Relaxed structures: Fm-3m TiN(100) on Fm-3m KF(100)

8 cells of TiN(100) on 5 of KF(100), with [010] along [01-3]; the film is strained by −1.4% and −1.4% in the plane and +0.7% along its normal. The learned potential PET-MAD placed the film on the substrate, for up to three pairs of terminations. DFT then relaxed up to 6 Å on each side of the interface, with the rest of the substrate held and the rest of the film rigid, and the same atoms of each slab alone.

The interface (35 F, 35 K, 48 N and 48 Ti atoms), relaxed in r2SCAN+rVV10:
166
Lattice="3.7311 7.4622 0 -7.4622 3.7311 0 0 0 43.2" pbc="T T F"
K 0 0 6.825
F -1.866 1.864 6.847
K -3.731 3.731 6.825
K 0 3.731 6.825
F -5.597 5.595 6.847
F -1.866 5.595 6.847
F 1.865 5.595 6.847
K -3.731 7.462 6.825
K 0 7.462 6.825
F -1.866 9.326 6.847
F 0.004 0.005 9.458
K -1.857 1.873 9.471
F -3.728 3.736 9.458
F 0.004 3.737 9.458
K -5.588 5.604 9.471
K -1.857 5.604 9.471
K 1.875 5.604 9.471
F -3.728 7.468 9.458
F 0.004 7.468 9.458
K -1.857 9.335 9.471
K 0 0 12.115
F -1.866 1.866 12.115
K -3.731 3.731 12.115
K 0 3.731 12.115
F -5.597 5.597 12.115
F -1.866 5.597 12.115
F 1.866 5.597 12.115
K -3.731 7.462 12.115
K 0 7.462 12.115
F -1.866 9.328 12.115
F 0 0 14.753
K -1.866 1.866 14.753
F -3.731 3.731 14.753
F 0 3.731 14.753
K -5.597 5.597 14.753
K -1.866 5.597 14.753
K 1.866 5.597 14.753
F -3.731 7.462 14.753
F 0 7.462 14.753
K -1.866 9.328 14.753
K 0 0 17.391
F -1.866 1.866 17.391
K -3.731 3.731 17.391
K 0 3.731 17.391
F -5.597 5.597 17.391
F -1.866 5.597 17.391
F 1.866 5.597 17.391
K -3.731 7.462 17.391
K 0 7.462 17.391
F -1.866 9.328 17.391
K -1.848 1.837 20.001
F -0.019 3.75 20.018
K -5.611 5.598 20
K 1.867 5.583 20.006
F -3.71 11.148 20.018
F -3.729 3.716 20.08
K -1.86 5.564 20.062
F -3.665 7.438 20.05
F -0.064 7.46 20.051
K -1.87 9.333 20.062
F -1.885 1.963 22.482
F -5.568 5.447 22.478
F 1.874 5.572 22.492
K 0.091 3.716 22.739
K 3.649 7.432 22.74
K -3.736 3.693 22.826
K -3.795 7.334 22.759
K 0.078 7.533 22.759
F -1.619 5.767 23.411
F -2.085 9.086 23.405
N -1.375 1.336 25.642
N -5.091 3.245 25.641
N -2.337 4.121 25.639
N 0.482 5.067 25.617
N -6.053 6.028 25.644
Ti -1.412 5.978 25.619
N -3.276 6.955 25.598
N -0.422 7.874 25.596
Ti -2.287 8.852 25.621
N -4.18 9.76 25.618
Ti -3.221 2.273 25.849
Ti 1.43 6.933 25.836
Ti -5.128 7.893 25.838
Ti -0.457 3.194 25.857
Ti -6.972 4.171 25.858
Ti -4.207 5.093 25.851
N -1.39 6.012 27.738
N -2.308 8.815 27.738
N -3.245 2.278 27.804
Ti -5.133 3.185 27.848
N -0.454 3.212 27.811
N -6.974 4.152 27.811
Ti -2.295 4.179 27.848
N -4.184 5.087 27.805
Ti 0.438 5.092 27.843
N 1.418 6.942 27.797
Ti -3.196 6.974 27.813
N -5.115 7.884 27.798
Ti -0.501 7.853 27.812
Ti -4.137 9.736 27.844
Ti -1.371 1.345 27.873
Ti -6.059 6.02 27.874
Ti -3.244 2.285 29.907
Ti -0.451 3.213 29.903
Ti -6.978 4.15 29.903
Ti -4.184 5.079 29.908
Ti -1.381 6.006 29.888
N -3.249 6.947 29.947
Ti 1.422 6.944 29.904
Ti -5.12 7.882 29.904
N -0.449 7.879 29.946
Ti -2.317 8.82 29.888
N -1.389 1.346 29.976
N -5.107 3.213 29.964
N -2.322 4.151 29.963
N 0.485 5.086 29.961
N -6.04 6.017 29.976
N -4.183 9.74 29.961
N -3.248 2.282 32.041
N -0.449 3.215 32.041
N -6.979 4.147 32.041
N -4.181 5.08 32.041
N -1.382 6.013 32.041
N 1.416 6.946 32.041
N -5.113 7.878 32.041
N -2.315 8.811 32.041
Ti -1.384 1.35 32.074
Ti -5.115 3.215 32.074
Ti -2.316 4.148 32.074
Ti 0.482 5.081 32.074
Ti -6.048 6.014 32.074
Ti -3.249 6.947 32.074
Ti -0.451 7.879 32.074
Ti -4.182 9.745 32.074
N -1.384 1.348 34.182
Ti -3.252 2.281 34.16
N -5.115 3.214 34.182
Ti -0.453 3.213 34.16
Ti -6.983 4.146 34.16
N -2.317 4.146 34.182
Ti -4.184 5.079 34.16
N 0.481 5.079 34.182
N -6.048 6.012 34.182
Ti -1.386 6.012 34.16
N -3.25 6.945 34.182
Ti 1.412 6.944 34.16
Ti -5.117 7.877 34.16
N -0.451 7.877 34.182
Ti -2.319 8.81 34.16
N -4.183 9.743 34.182
Ti -1.384 1.347 36.177
Ti -5.115 3.213 36.177
Ti -2.316 4.146 36.177
Ti 0.482 5.078 36.177
Ti -6.047 6.011 36.177
Ti -3.249 6.944 36.177
Ti -0.451 7.877 36.177
Ti -4.182 9.742 36.177
N -3.248 2.282 36.377
N -0.45 3.215 36.377
N -6.979 4.148 36.377
N -4.181 5.081 36.377
N -1.383 6.013 36.377
N 1.416 6.946 36.377
N -5.114 7.879 36.377
N -2.315 8.812 36.377

The strained slab of Fm-3m TiN(100) alone (48 N and 48 Ti atoms), relaxed in r2SCAN+rVV10:
96
Lattice="3.7311 7.4622 0 -7.4622 3.7311 0 0 0 24" pbc="T T F"
N -1.376 1.35 6.635
N -5.107 3.215 6.635
N -2.309 4.148 6.635
N 0.489 5.081 6.635
N -6.04 6.014 6.635
N -3.242 6.946 6.635
N -0.443 7.879 6.635
N -4.174 9.745 6.635
Ti -3.242 2.283 6.809
Ti -0.443 3.215 6.809
Ti -6.973 4.148 6.809
Ti -4.174 5.081 6.809
Ti -1.376 6.014 6.809
Ti 1.422 6.947 6.809
Ti -5.107 7.879 6.809
Ti -2.309 8.812 6.809
N -3.242 2.283 8.789
N -0.443 3.215 8.789
N -6.973 4.148 8.789
N -4.174 5.081 8.789
N -1.376 6.014 8.789
N 1.422 6.947 8.789
N -5.107 7.879 8.789
N -2.309 8.812 8.789
Ti -1.376 1.35 8.86
Ti -5.108 3.216 8.86
Ti -2.309 4.149 8.86
Ti 0.489 5.081 8.86
Ti -6.04 6.013 8.86
Ti -3.241 6.946 8.86
Ti -0.444 7.879 8.86
Ti -4.174 9.745 8.86
Ti -3.242 2.283 10.91
Ti -0.443 3.215 10.91
Ti -6.973 4.148 10.91
Ti -4.174 5.081 10.91
Ti -1.376 6.014 10.91
Ti 1.422 6.947 10.91
Ti -5.107 7.879 10.91
Ti -2.309 8.812 10.91
N -1.376 1.35 10.974
N -5.107 3.215 10.974
N -2.309 4.148 10.974
N 0.49 5.081 10.974
N -6.04 6.014 10.974
N -3.242 6.947 10.974
N -0.443 7.879 10.974
N -4.175 9.745 10.974
N -3.24 2.282 13.049
N -0.442 3.215 13.049
N -6.972 4.148 13.049
N -4.173 5.08 13.049
N -1.375 6.013 13.049
N 1.423 6.946 13.049
N -5.106 7.879 13.049
N -2.308 8.812 13.049
Ti -1.376 1.35 13.083
Ti -5.107 3.216 13.083
Ti -2.309 4.149 13.083
Ti 0.489 5.081 13.083
Ti -6.04 6.014 13.083
Ti -3.242 6.947 13.083
Ti -0.444 7.88 13.083
Ti -4.175 9.745 13.083
N -1.377 1.348 15.19
Ti -3.244 2.281 15.168
N -5.108 3.214 15.19
Ti -0.446 3.214 15.168
Ti -6.976 4.146 15.168
N -2.31 4.147 15.19
Ti -4.177 5.079 15.168
N 0.489 5.08 15.19
N -6.041 6.012 15.19
Ti -1.379 6.012 15.168
N -3.243 6.945 15.19
Ti 1.419 6.945 15.168
Ti -5.11 7.878 15.168
N -0.444 7.878 15.19
Ti -2.312 8.81 15.168
N -4.175 9.743 15.19
Ti -1.376 1.348 17.186
Ti -5.107 3.213 17.186
Ti -2.309 4.146 17.186
Ti 0.489 5.079 17.186
Ti -6.04 6.012 17.186
Ti -3.242 6.944 17.186
Ti -0.444 7.877 17.186
Ti -4.175 9.743 17.186
N -3.241 2.283 17.385
N -0.443 3.215 17.385
N -6.972 4.148 17.385
N -4.174 5.081 17.385
N -1.375 6.014 17.385
N 1.423 6.947 17.385
N -5.106 7.879 17.385
N -2.308 8.812 17.385
